Relaxed structures: P63/mmc Sr(0001) on Fd-3m YNi2(111)

4 cells of Sr(0001) on 3 of YNi2(111), with [2-1-10] along [1-21]; the film is strained by +1.7% and +1.7% in the plane and −0.6% along its normal. The learned potential PET-MAD placed the film on the substrate, for up to three pairs of terminations. DFT then relaxed up to 6 Å on each side of the interface, with the rest of the substrate held and the rest of the film rigid, and the same atoms of each slab alone.

The interface (Ni36Sr16Y18), relaxed in r2SCAN+rVV10:
70
Lattice="0 8.6969 0 -7.5317 -4.3484 0 0 0 38.4" pbc="T T F"
Y -7.519 -1.449 7.036
Y -5.008 2.9 7.036
Y -2.498 7.248 7.036
Ni -5.019 -1.453 8.553
Ni -6.278 0.724 8.552
Ni -3.768 0.721 8.552
Ni -1.257 0.725 8.552
Ni -7.53 2.896 8.553
Ni -2.509 2.896 8.553
Ni -6.279 5.069 8.552
Ni -3.767 5.073 8.552
Ni -1.257 5.069 8.552
Y -7.53 -1.451 10.08
Y -5.02 2.898 10.08
Y -2.509 7.246 10.08
Ni -5.021 -2.899 10.575
Ni -2.51 1.449 10.575
Ni 0 5.798 10.575
Y -5.022 -0.002 11.085
Y -2.511 4.346 11.085
Y -0.001 8.695 11.085
Ni -6.276 -2.174 12.611
Ni -3.766 -2.174 12.611
Ni -2.511 0 12.611
Ni -6.276 2.174 12.611
Ni -3.766 2.174 12.611
Ni -1.255 2.174 12.611
Ni -5.021 4.348 12.611
Ni 0 4.348 12.611
Ni -1.255 6.523 12.611
Y -5.016 0.002 14.164
Y -2.5 4.352 14.166
Y -0.005 8.688 14.155
Ni -2.522 -1.456 14.639
Ni -5.017 2.892 14.654
Ni -0.003 2.918 14.66
Y -5.03 -2.898 15.147
Y -7.521 1.429 15.207
Y -2.516 1.467 15.178
Ni -1.269 -0.726 16.616
Ni -7.528 -2.842 16.673
Ni -3.779 -0.761 16.669
Ni -6.303 -0.714 16.737
Ni -5.026 1.46 16.735
Ni -6.241 3.606 16.658
Ni -3.76 3.573 16.705
Ni -1.228 3.62 16.744
Ni -2.519 5.805 16.68
Y -5.043 5.68 18.225
Y -2.419 1.165 18.279
Y -0.153 6.131 18.332
Ni -7.48 -4.264 18.576
Ni -5.008 -0.039 18.628
Ni -2.541 4.342 18.609
Sr -0.003 3.31 20.041
Sr -4.54 2.635 20.401
Sr -3.294 -1.843 20.834
Sr -0.093 -0.011 21.458
Sr -5.42 0.386 23.989
Sr -1.706 2.581 24.203
Sr -5.29 4.834 24.485
Sr -1.556 6.89 24.623
Sr -4.088 -1.764 27.819
Sr -0.323 0.41 27.819
Sr -4.088 2.584 27.819
Sr -0.323 4.759 27.819
Sr -5.341 0.42 31.248
Sr -1.575 2.594 31.248
Sr -5.341 4.769 31.248
Sr -1.575 6.943 31.248

The strained slab of P63/mmc Sr(0001) alone (Sr16), relaxed in r2SCAN+rVV10:
16
Lattice="0 8.6969 0 -7.5317 -4.3484 0 0 0 24" pbc="T T F"
Sr -4.006 -1.746 6.827
Sr -0.24 0.428 6.827
Sr -4.006 2.602 6.827
Sr -0.24 4.777 6.827
Sr -5.265 0.426 10.254
Sr -1.499 2.6 10.254
Sr -5.265 4.774 10.254
Sr -1.499 6.949 10.254
Sr -4.01 -1.758 13.744
Sr -0.244 0.416 13.744
Sr -4.01 2.59 13.744
Sr -0.244 4.764 13.744
Sr -5.262 0.426 17.173
Sr -1.496 2.6 17.173
Sr -5.262 4.775 17.173
Sr -1.496 6.949 17.173

The interface (Ni36Sr16Y18), relaxed in r2SCAN+rVV10:
70
Lattice="0 8.6969 0 -7.5317 -4.3484 0 0 0 38.4" pbc="T T F"
Ni -5.024 -1.443 7.408
Ni -6.272 0.719 7.408
Ni -3.775 0.717 7.409
Ni -1.251 0.718 7.408
Ni -2.513 2.905 7.408
Ni -6.285 5.066 7.409
Ni -3.761 5.067 7.408
Ni -1.264 5.066 7.409
Ni -0.003 7.254 7.408
Y -5.022 2.897 8.471
Y -0.001 2.897 8.471
Y -2.511 7.245 8.471
Ni -2.511 1.448 9.349
Ni -5.022 5.796 9.349
Ni -0.001 5.796 9.349
Y -5.022 -0.002 9.795
Y -2.511 4.347 9.795
Y -0.001 8.695 9.795
Ni -6.289 -2.168 11.33
Ni -3.756 -2.168 11.329
Ni -2.511 -0.014 11.33
Ni -6.267 2.18 11.329
Ni -3.778 2.181 11.33
Ni -1.246 2.18 11.329
Ni -5.022 4.334 11.33
Ni -0.001 4.334 11.33
Ni -1.268 6.529 11.33
Y -5.034 -0.016 12.874
Y -7.511 4.334 12.875
Y -2.503 4.367 12.875
Ni -7.526 -1.448 13.362
Ni -5.024 2.899 13.364
Ni -2.511 7.24 13.363
Y -2.514 1.45 13.747
Y -7.531 1.45 13.897
Y -5.023 5.795 13.895
Ni -7.512 -2.892 15.422
Ni -3.772 -0.746 15.418
Ni -5.04 1.458 15.426
Ni -3.784 3.634 15.426
Ni -1.238 3.64 15.419
Ni -1.254 7.95 15.423
Ni -6.294 -0.742 15.465
Ni -6.259 3.612 15.458
Ni -2.507 5.821 15.466
Y -2.504 1.45 16.684
Y -7.528 1.439 17.009
Y -5.004 5.792 17.007
Ni -5.035 -0.018 17.45
Ni -7.505 4.333 17.447
Ni -2.503 4.367 17.453
Y -2.498 -1.255 17.998
Y -4.848 2.792 18.006
Y -0.15 2.79 17.997
Sr -5.718 -0.411 20.582
Sr -6.82 3.941 20.586
Sr -2.492 5.159 20.578
Sr -2.518 1.456 20.661
Sr -3.622 -0.78 24.102
Sr -7.515 1.46 24.081
Sr 0 1.609 24.1
Sr -3.877 3.56 24.096
Sr -6.27 -0.716 27.56
Sr -2.504 1.458 27.56
Sr -6.27 3.632 27.56
Sr -2.504 5.806 27.56
Sr -7.522 -2.881 30.989
Sr -3.756 -0.706 30.989
Sr -7.522 1.468 30.989
Sr -3.756 3.642 30.989

The interface (Ni36Sr16Y18), relaxed in r2SCAN+rVV10:
70
Lattice="0 8.6969 0 -7.5317 -4.3484 0 0 0 38.4" pbc="T T F"
Ni -7.527 -4.346 7.111
Ni -5.017 0.003 7.111
Ni -2.506 4.351 7.111
Y -7.527 -1.455 7.195
Y -5.016 2.894 7.195
Y -2.506 7.242 7.195
Ni -6.26 -3.615 8.939
Ni -5.021 -1.471 8.938
Ni -6.295 0.733 8.937
Ni -3.749 0.734 8.939
Ni -1.274 0.733 8.937
Ni -2.51 2.877 8.938
Ni -3.785 5.082 8.937
Ni -1.238 5.082 8.939
Ni 0.001 7.226 8.938
Y -5.021 2.896 10.392
Y 0 2.897 10.392
Y -2.511 7.245 10.392
Ni -5.021 -2.899 10.97
Ni -2.511 1.449 10.97
Ni 0 5.797 10.97
Y -5.021 -0.003 11.434
Y -2.511 4.345 11.434
Y 0 8.694 11.434
Ni -6.276 -2.174 12.984
Ni -3.766 -2.174 12.984
Ni -2.511 0 12.984
Ni -6.276 2.174 12.984
Ni -3.766 2.174 12.984
Ni -1.255 2.174 12.984
Ni -5.021 4.348 12.984
Ni 0 4.348 12.984
Ni -1.255 6.523 12.984
Y -7.524 -4.332 14.504
Y -5.034 -0.012 14.5
Y -2.493 4.34 14.507
Ni -0.003 2.899 14.95
Ni -5.018 2.894 15.078
Ni -2.505 7.247 15.08
Y -2.573 1.416 15.528
Y -0.004 5.872 15.536
Y -4.959 5.764 15.553
Ni -6.268 -0.716 16.905
Ni -0.009 1.436 16.913
Ni -1.258 3.626 16.919
Ni -3.748 -0.702 17.108
Ni -4.984 1.449 17.112
Ni -6.286 3.597 17.109
Ni -3.782 3.649 17.114
Ni -2.537 5.8 17.118
Ni -1.238 7.943 17.119
Y -5.524 -2.605 18.548
Y -7.511 0.912 18.537
Y -2.068 1.71 18.529
Sr -4.324 0.399 20.734
Sr -3.212 4.771 20.655
Sr -0.035 7.904 20.683
Sr -0.021 2.901 21.625
Sr -5.059 2.922 24.189
Sr -4.978 -1.555 24.487
Sr -1.443 0.737 24.474
Sr -1.21 5.216 24.462
Sr -3.803 0.741 27.859
Sr -0.037 2.915 27.859
Sr -3.803 5.089 27.859
Sr -0.037 7.263 27.859
Sr -5.056 -1.423 31.288
Sr -1.29 0.751 31.288
Sr -5.056 2.925 31.288
Sr -1.29 5.099 31.288
